Relaxed surfaces of Ta3ZnN (Cmcm)

Miller indices refer to the conventional cell with roughly a = 3.2 Å, b = 10.8 Å, c = 8.4 Å. A slab's termination, or an adsorbate's site, needn't be the most stable one. Unless it was free, the lattice is the bulk crystal's, which may come from another functional.

A (130) slab with S added as an adsorbate (8 N, 1 S, 24 Ta and 8 Zn atoms), relaxed in RPBE with the first 20 atoms held:
41
Lattice="7.2431 0 0 0 8.4639 0 0 0 23.1831" pbc="T T F"
Zn 2.111 6.348 5.97
N 5.129 0.036 6.615
N 5.129 4.196 6.615
Ta 4.773 6.348 6.648
Zn 0.931 2.116 6.788
Ta 7.188 4.698 6.762
Ta 7.188 7.998 6.762
Ta 3.077 0.396 7.041
Ta 3.077 3.836 7.041
Ta 5.48 2.116 7.12
Ta 2.565 6.348 8.716
Zn 7.141 6.348 8.82
Ta 5.12 4.58 8.955
Ta 5.12 8.116 8.955
N 2.981 4.257 9.172
N 2.981 8.439 9.172
Ta 0.848 0.424 9.33
Ta 0.848 3.808 9.33
Ta 3.322 2.116 9.359
Zn 6.001 2.116 9.718
Zn 5.254 6.348 10.946
Ta 3.162 4.668 11.348
Ta 0.692 6.348 11.315
Ta 3.162 8.028 11.348
N 1.014 0.034 11.509
N 1.014 4.197 11.509
Ta 6.12 0.357 11.713
Ta 6.12 3.875 11.713
Zn 4.111 2.116 11.938
Ta 1.473 2.116 11.982
Ta 5.728 6.348 13.519
Ta 0.933 4.598 13.639
Ta 0.933 8.098 13.639
Zn 3.042 6.348 13.855
Ta 3.99 0.426 13.997
Ta 3.99 3.806 13.997
N 6.112 4.304 14.011
N 6.112 8.391 14.011
Ta 6.391 2.116 14.071
Zn 1.77 2.116 14.726
S 4.525 2.116 15.789

A (130) slab with S added as an adsorbate (8 N, 1 S, 24 Ta and 8 Zn atoms), relaxed in RPBE with the first 20 atoms held:
41
Lattice="7.2431 0 0 0 8.4639 0 0 0 23.1831" pbc="T T F"
Zn 2.111 6.348 5.97
N 5.129 0.036 6.615
N 5.129 4.196 6.615
Ta 4.773 6.348 6.648
Zn 0.931 2.116 6.788
Ta 7.188 4.698 6.762
Ta 7.188 7.998 6.762
Ta 3.077 0.396 7.041
Ta 3.077 3.836 7.041
Ta 5.48 2.116 7.12
Ta 2.565 6.348 8.716
Zn 7.141 6.348 8.82
Ta 5.12 4.58 8.955
Ta 5.12 8.116 8.955
N 2.981 4.257 9.172
N 2.981 8.439 9.172
Ta 0.848 0.424 9.33
Ta 0.848 3.808 9.33
Ta 3.322 2.116 9.359
Zn 6.001 2.116 9.718
Zn 5.257 6.348 11.02
Ta 3.163 4.64 11.341
Ta 3.163 8.056 11.341
Ta 0.7 6.348 11.351
N 1.049 0.021 11.53
N 1.049 4.211 11.53
Ta 6.167 0.35 11.715
Ta 6.167 3.882 11.715
Zn 4.139 2.116 11.837
Ta 1.465 2.116 11.97
Ta 1 4.604 13.727
Ta 5.885 6.348 13.679
Ta 1 8.092 13.727
Zn 3.179 6.348 13.761
Ta 4.082 0.477 13.89
Ta 4.082 3.755 13.89
N 6.115 0.058 14.024
N 6.115 4.174 14.024
Ta 6.583 2.116 14.055
Zn 1.98 2.116 14.738
S 0.441 6.348 15.42

A (130) slab (6 N, 18 Ta and 6 Zn atoms), relaxed in RPBE:
30
Lattice="7.2431 0 0 0 8.4639 0 0 0 20.7903" pbc="T T F"
Zn 2.229 6.348 7.223
N 5.273 0.04 7.926
Zn 1.099 2.116 7.875
N 5.273 4.192 7.926
Ta 0.075 4.607 7.857
Ta 0.075 8.088 7.857
Ta 4.903 6.348 8.089
Ta 3.269 0.497 8.357
Ta 3.269 3.735 8.357
Ta 5.704 2.116 8.475
Zn 0.013 6.348 9.771
Ta 2.659 6.348 9.981
N 3.058 0 10.395
Ta 0.87 0.476 10.367
Ta 0.87 3.756 10.367
N 3.058 4.232 10.395
Ta 5.246 4.707 10.424
Ta 5.246 7.988 10.424
Ta 3.457 2.116 10.809
Zn 6.104 2.116 11.019
Ta 0.412 6.348 12.316
Ta 2.847 4.729 12.433
Ta 2.847 7.967 12.433
Ta 1.214 2.116 12.702
Ta 6.041 0.375 12.933
Ta 6.041 3.857 12.933
N 0.844 4.272 12.864
Zn 5.017 6.348 12.915
N 0.844 8.424 12.864
Zn 3.887 2.116 13.567

A (130) slab with N added as an adsorbate (7 N, 18 Ta and 6 Zn atoms), relaxed in RPBE with the first 16 atoms held:
31
Lattice="7.2431 0 0 0 8.4639 0 0 0 20.7903" pbc="T T F"
Zn 2.229 6.348 5.973
Zn 1.099 2.116 6.625
Ta 0.075 4.607 6.607
Ta 0.075 8.088 6.607
N 5.273 0.04 6.676
N 5.273 4.192 6.676
Ta 4.903 6.348 6.839
Ta 3.269 0.497 7.107
Ta 3.269 3.735 7.107
Ta 5.704 2.116 7.225
Zn 0.013 6.348 8.521
Ta 2.659 6.348 8.731
N 3.058 0 9.145
N 3.058 4.232 9.145
Ta 5.246 4.707 9.174
Ta 5.246 7.988 9.174
Ta 0.879 0.471 9.193
Ta 0.879 3.761 9.193
Ta 3.448 2.116 9.52
Zn 6.083 2.116 9.756
Ta 0.501 6.348 11.051
Ta 2.978 4.644 11.214
Ta 2.979 8.052 11.214
N 0.941 4.311 11.555
N 0.941 8.385 11.555
Ta 6.114 0.377 11.733
Ta 1.206 2.116 11.671
Ta 6.114 3.854 11.733
Zn 5.079 6.348 11.673
Zn 3.804 2.116 12.328
N 6.646 2.116 12.658

A (130) slab with N added as an adsorbate (7 N, 18 Ta and 6 Zn atoms), relaxed in RPBE with the first 16 atoms held:
31
Lattice="7.2431 0 0 0 8.4639 0 0 0 20.7903" pbc="T T F"
Zn 2.229 6.348 5.973
Zn 1.099 2.116 6.625
Ta 0.075 4.607 6.607
Ta 0.075 8.088 6.607
N 5.273 0.04 6.676
N 5.273 4.192 6.676
Ta 4.903 6.348 6.839
Ta 3.269 0.497 7.107
Ta 3.269 3.735 7.107
Ta 5.704 2.116 7.225
Zn 0.013 6.348 8.521
Ta 2.659 6.348 8.731
N 3.058 0 9.145
N 3.058 4.232 9.145
Ta 5.246 4.707 9.174
Ta 5.246 7.988 9.174
Ta 0.875 3.767 9.119
Ta 0.882 0.453 9.152
Ta 3.472 2.122 9.557
Zn 6.12 2.104 9.768
Ta 0.482 6.397 11.057
Ta 2.903 4.679 11.205
Ta 3.011 8.131 11.321
Ta 1.237 2.157 11.437
N 0.881 4.31 11.602
N 0.915 8.452 11.56
Ta 6.026 0.413 11.742
Ta 6.084 3.869 11.663
Zn 5.098 6.289 11.679
Zn 3.89 2.294 12.42
N 4.323 0.108 12.704

A (130) slab (8 N, 24 Ta and 8 Zn atoms), relaxed in r2SCAN:
40
Lattice="7.1767 0 0 0 8.3126 0 0 0 23.1029" pbc="T T F"
Zn 2.11 6.234 7.242
N 5.085 0.033 7.874
N 5.085 4.123 7.874
Ta 4.722 6.234 7.872
Ta 7.143 4.624 7.991
Ta 7.143 7.844 7.991
Zn 0.915 2.078 8.059
Ta 3.037 0.409 8.275
Ta 3.037 3.747 8.275
Ta 5.452 2.078 8.378
Ta 2.5 6.234 9.917
Zn 7.06 6.234 10.025
Ta 5.062 4.524 10.193
Ta 5.062 7.945 10.193
N 2.937 4.183 10.395
N 2.937 8.286 10.395
Ta 0.816 0.447 10.536
Ta 0.816 3.709 10.536
Ta 3.292 2.078 10.607
Zn 5.918 2.078 10.928
Zn 5.191 6.234 12.175
Ta 0.64 6.234 12.496
Ta 3.117 4.604 12.567
Ta 3.117 7.865 12.567
N 0.995 0.026 12.708
N 0.995 4.13 12.708
Ta 6.048 0.368 12.91
Ta 6.048 3.789 12.91
Zn 4.049 2.078 13.078
Ta 1.433 2.078 13.186
Ta 5.657 6.234 14.725
Ta 0.896 4.566 14.828
Ta 0.896 7.903 14.828
Zn 3.018 6.234 15.044
Ta 3.967 0.468 15.111
Ta 3.967 3.688 15.111
Ta 6.388 2.078 15.23
N 6.025 4.19 15.229
N 6.025 8.279 15.229
Zn 1.823 2.078 15.861

A (130) slab with H added as an adsorbate (1 H, 8 N, 24 Ta and 8 Zn atoms), relaxed in r2SCAN with the first 20 atoms held:
41
Lattice="7.1767 0 0 0 8.3126 0 0 0 23.1029" pbc="T T F"
Zn 2.11 6.234 5.992
N 5.085 0.033 6.624
N 5.085 4.123 6.624
Ta 4.722 6.234 6.622
Ta 7.143 4.624 6.741
Ta 7.143 7.844 6.741
Zn 0.915 2.078 6.809
Ta 3.037 0.409 7.025
Ta 3.037 3.747 7.025
Ta 5.452 2.078 7.128
Ta 2.5 6.234 8.667
Zn 7.06 6.234 8.775
Ta 5.062 4.524 8.943
Ta 5.062 7.945 8.943
N 2.937 4.183 9.145
N 2.937 8.286 9.145
Ta 0.816 0.447 9.286
Ta 0.816 3.709 9.286
Ta 3.292 2.078 9.357
Zn 5.918 2.078 9.678
Zn 5.166 6.234 10.915
Ta 3.091 4.601 11.321
Ta 0.62 6.235 11.257
Ta 3.092 7.868 11.32
N 0.966 0.033 11.457
N 0.965 4.124 11.457
Ta 6.021 0.373 11.662
Ta 6.021 3.783 11.662
Ta 1.429 2.078 11.938
Zn 4.025 2.079 11.852
Ta 5.571 6.235 13.455
Ta 0.829 4.545 13.58
Ta 0.829 7.925 13.58
Zn 2.933 6.235 13.761
Ta 3.882 0.46 13.89
Ta 3.882 3.698 13.89
Ta 6.282 2.079 13.994
N 5.958 4.21 13.97
N 5.958 8.261 13.969
Zn 1.707 2.079 14.596
H 4.491 2.079 14.916

A (130) slab with H added as an adsorbate (1 H, 8 N, 24 Ta and 8 Zn atoms), relaxed in r2SCAN with the first 20 atoms held:
41
Lattice="7.1767 0 0 0 8.3126 0 0 0 23.1029" pbc="T T F"
Zn 2.11 6.234 5.992
N 5.085 0.033 6.624
N 5.085 4.123 6.624
Ta 4.722 6.234 6.622
Ta 7.143 4.624 6.741
Ta 7.143 7.844 6.741
Zn 0.915 2.078 6.809
Ta 3.037 0.409 7.025
Ta 3.037 3.747 7.025
Ta 5.452 2.078 7.128
Ta 2.5 6.234 8.667
Zn 7.06 6.234 8.775
Ta 5.062 4.524 8.943
Ta 5.062 7.945 8.943
N 2.937 4.183 9.145
N 2.937 8.286 9.145
Ta 0.816 0.447 9.286
Ta 0.816 3.709 9.286
Ta 3.292 2.078 9.357
Zn 5.918 2.078 9.678
Zn 5.162 6.235 10.917
Ta 0.618 6.235 11.249
Ta 3.096 4.597 11.316
Ta 3.085 7.862 11.327
N 0.962 0.023 11.482
N 0.975 4.131 11.464
Ta 6.021 0.365 11.638
Ta 6.029 3.792 11.652
Ta 1.413 2.079 11.939
Zn 4.031 2.07 11.858
Ta 5.621 6.25 13.456
Ta 0.857 4.578 13.586
Ta 0.895 7.942 13.619
Zn 2.989 6.21 13.744
Ta 3.909 0.46 13.905
Ta 6.34 2.083 13.945
Ta 3.936 3.69 13.878
N 5.987 8.289 13.931
N 5.984 4.199 13.97
Zn 1.781 2.179 14.639
H 2.23 0.254 14.887

A (130) slab with S added as an adsorbate (8 N, 1 S, 24 Ta and 8 Zn atoms), relaxed in r2SCAN with the first 20 atoms held:
41
Lattice="7.1767 0 0 0 8.3126 0 0 0 23.1029" pbc="T T F"
Zn 2.11 6.234 5.992
N 5.085 0.033 6.624
N 5.085 4.123 6.624
Ta 4.722 6.234 6.622
Ta 7.143 4.624 6.741
Ta 7.143 7.844 6.741
Zn 0.915 2.078 6.809
Ta 3.037 0.409 7.025
Ta 3.037 3.747 7.025
Ta 5.452 2.078 7.128
Ta 2.5 6.234 8.667
Zn 7.06 6.234 8.775
Ta 5.062 4.524 8.943
Ta 5.062 7.945 8.943
N 2.937 4.183 9.145
N 2.937 8.286 9.145
Ta 0.816 0.447 9.286
Ta 0.816 3.709 9.286
Ta 3.292 2.078 9.357
Zn 5.918 2.078 9.678
Zn 5.17 6.234 10.909
Ta 0.62 6.234 11.236
Ta 3.097 4.613 11.31
Ta 3.097 7.855 11.309
N 0.956 0.033 11.458
N 0.956 4.122 11.459
Ta 6.009 0.376 11.65
Ta 6.009 3.779 11.65
Ta 1.43 2.078 11.944
Zn 4.019 2.078 11.902
Ta 5.59 6.234 13.438
Ta 0.88 4.538 13.575
Ta 0.88 7.93 13.574
Zn 2.96 6.234 13.773
Ta 3.869 0.43 13.937
Ta 3.869 3.725 13.937
N 5.997 4.223 13.919
N 5.997 8.244 13.919
Ta 6.276 2.077 14.023
Zn 1.679 2.077 14.622
S 4.418 2.077 15.721

A (130) slab with S added as an adsorbate (8 N, 1 S, 24 Ta and 8 Zn atoms), relaxed in r2SCAN with the first 20 atoms held:
41
Lattice="7.1767 0 0 0 8.3126 0 0 0 23.1029" pbc="T T F"
Zn 2.11 6.234 5.992
N 5.085 0.033 6.624
N 5.085 4.123 6.624
Ta 4.722 6.234 6.622
Ta 7.143 4.624 6.741
Ta 7.143 7.844 6.741
Zn 0.915 2.078 6.809
Ta 3.037 0.409 7.025
Ta 3.037 3.747 7.025
Ta 5.452 2.078 7.128
Ta 2.5 6.234 8.667
Zn 7.06 6.234 8.775
Ta 5.062 4.524 8.943
Ta 5.062 7.945 8.943
N 2.937 4.183 9.145
N 2.937 8.286 9.145
Ta 0.816 0.447 9.286
Ta 0.816 3.709 9.286
Ta 3.292 2.078 9.357
Zn 5.918 2.078 9.678
Zn 5.187 6.234 10.98
Ta 3.104 4.591 11.299
Ta 0.64 6.234 11.28
Ta 3.104 7.878 11.299
N 1.001 0.021 11.479
N 1.001 4.135 11.479
Ta 6.066 0.371 11.65
Ta 6.066 3.785 11.65
Zn 4.056 2.078 11.801
Ta 1.434 2.078 11.936
Ta 5.763 6.234 13.587
Ta 0.958 4.536 13.671
Zn 3.11 6.234 13.675
Ta 0.958 7.933 13.671
Ta 3.981 0.477 13.827
Ta 3.981 3.68 13.827
N 6.007 0.057 13.931
N 6.007 4.099 13.931
Ta 6.48 2.078 14.001
Zn 1.897 2.078 14.634
S 0.347 6.234 15.344
